Relaxed point defects in PbBi2S4 (Pnma)

Each is one defect in a periodic cell, named by the atoms that it adds and removes. Nearby atoms may have rearranged, and its site needn't be the most stable one. Unless it was free, the lattice is the bulk crystal's, which may come from another functional.

One Bi vacancy (Bi23Pb12S48, net moment 1 μB), relaxed in r2SCAN+rVV10:
83
Lattice="11.8337 0 0 23.6673 12.1917 0 23.6673 0 14.5478" pbc="T T T"
S 25.579 7.087 0.136
S 13.765 3.069 0.207
S 25.572 11.173 0.201
S 17.115 3.053 1.344
S 17.119 7.082 1.316
S 28.927 11.163 1.34
Bi 18.946 5.08 1.42
Bi 7.083 1.015 1.511
Bi 30.746 9.138 1.457
Bi 11.087 2.964 1.604
Bi 22.904 7.075 1.611
Bi 34.728 11.184 1.608
Pb 14.789 5.018 2.251
Pb 14.689 1.015 2.404
Pb 26.641 9.182 2.367
S 20.599 3.014 2.932
S 20.572 7.096 2.889
S 32.389 11.153 2.907
S 11.966 0.999 3.143
S 23.874 9.143 3.099
S 23.859 4.975 3.179
S 29.705 9.138 4.144
S 17.987 1 4.194
S 17.997 5.091 4.176
S 14.716 3.087 4.375
S 26.465 7.05 4.369
S 38.255 11.164 4.386
Pb 20.788 0.993 5.049
Pb 20.662 5.123 5.049
Pb 32.561 9.138 5.055
Bi 16.954 3.033 5.673
Bi 28.782 7.117 5.66
Bi 40.503 11.168 5.663
Bi 24.974 5.035 5.851
S 34.868 7.078 5.91
Bi 36.585 9.194 5.888
S 34.681 10.945 5.921
S 23.452 2.564 5.97
S 19.848 3.041 7.117
S 31.472 7.091 7.073
S 43.38 11.193 7.137
S 15.942 1.031 7.526
S 27.624 5.057 7.466
S 39.528 9.16 7.503
S 24.052 1.599 7.633
Bi 45.88 11.121 8.537
S 24.242 5.106 8.569
Bi 34.354 7.13 8.623
S 36.097 9.161 8.612
Bi 18.477 1.06 8.838
Bi 30.348 5.092 8.836
Bi 42.19 9.15 8.822
Bi 22.215 3.175 9.055
Pb 26.638 3.059 9.433
Pb 38.439 7.107 9.505
Pb 38.553 11.143 9.482
S 44.564 9.26 10.083
S 20.829 1.072 10.252
S 32.608 5.109 10.264
S 41.215 7.104 10.348
S 29.317 3.071 10.366
S 41.209 11.184 10.368
S 35.293 3.01 11.433
S 35.33 7.121 11.418
S 47.199 11.21 11.397
S 26.774 1.012 11.629
S 38.619 5.087 11.615
S 38.635 9.147 11.601
Pb 44.529 11.192 12.334
Pb 32.599 3.003 12.494
Pb 44.551 7.115 12.459
Bi 24.515 0.943 12.997
Bi 36.363 5.117 12.996
Bi 48.169 9.155 12.952
Bi 28.384 3.028 13.129
Bi 40.269 7.104 13.093
Bi 52.099 11.175 13.123
S 30.218 1.02 13.237
S 42.058 5.066 13.207
S 42.082 9.155 13.208
S 33.581 0.989 14.347
S 33.583 5.138 14.329
S 45.476 9.093 14.362
